Relaxed point defects in Hf3Sc2N6 (C2/m)

Each is one defect in a periodic cell, named by the atoms that it adds and removes. Nearby atoms may have rearranged, and its site needn't be the most stable one. Unless it was free, the lattice is the bulk crystal's, which may come from another functional.

One interstitial He atom (HeHf15N30Sc10), relaxed in r2SCAN with the lattice free:
56
Lattice="5.3107 7.9704 -0.0206 -10.6214 0 0.0411 7.1819 0 8.1776" pbc="T T T"
He 0 0.009 0
N 1.876 4.79 0.85
N -3.434 0.009 0.872
N -8.743 1.604 0.889
N -3.435 3.199 0.87
N -3.432 6.385 0.868
Hf -2.095 1.609 1.246
Hf -2.085 4.795 1.234
Hf 3.215 6.381 1.226
Hf -7.399 0.009 1.251
Hf -7.396 3.194 1.255
N 4.554 4.793 2.134
N -0.762 0.009 2.187
N -6.067 1.604 2.174
N -0.757 3.196 2.155
N -0.756 6.385 2.153
Sc -4.577 0.009 2.634
Sc 0.737 1.603 2.624
Sc -4.573 3.199 2.636
Sc 0.738 4.791 2.615
Sc 6.048 6.386 2.603
N 2.199 0.009 3.412
N -3.114 1.609 3.424
N 2.2 3.196 3.41
N -3.111 4.793 3.431
N 2.197 6.38 3.403
Hf -1.72 0.009 4.109
Hf 3.591 1.602 4.089
Hf -1.72 3.202 4.109
Hf 3.591 4.788 4.089
Hf -1.72 6.387 4.109
N -5.639 0.009 4.806
N -0.326 1.609 4.795
N 4.982 3.196 4.767
N -0.329 4.793 4.788
N 4.985 6.38 4.774
Sc 1.137 0.009 5.585
Sc -4.177 1.603 5.595
Sc 1.133 3.199 5.583
Sc 6.444 4.791 5.562
Sc 1.134 6.386 5.574
N -2.677 0.009 6.032
N 2.627 1.604 6.045
N 2.628 4.793 6.043
N 7.938 6.385 6.024
N -2.683 3.196 6.064
Hf 9.267 4.795 6.944
Hf 3.96 0.009 6.968
Hf -1.344 1.609 6.973
Hf 3.956 3.194 6.964
Hf 3.966 6.381 6.952
N -0.005 0.009 7.347
N 5.303 1.604 7.33
N -0.005 3.199 7.349
N 5.306 4.79 7.328
N 10.614 6.385 7.309
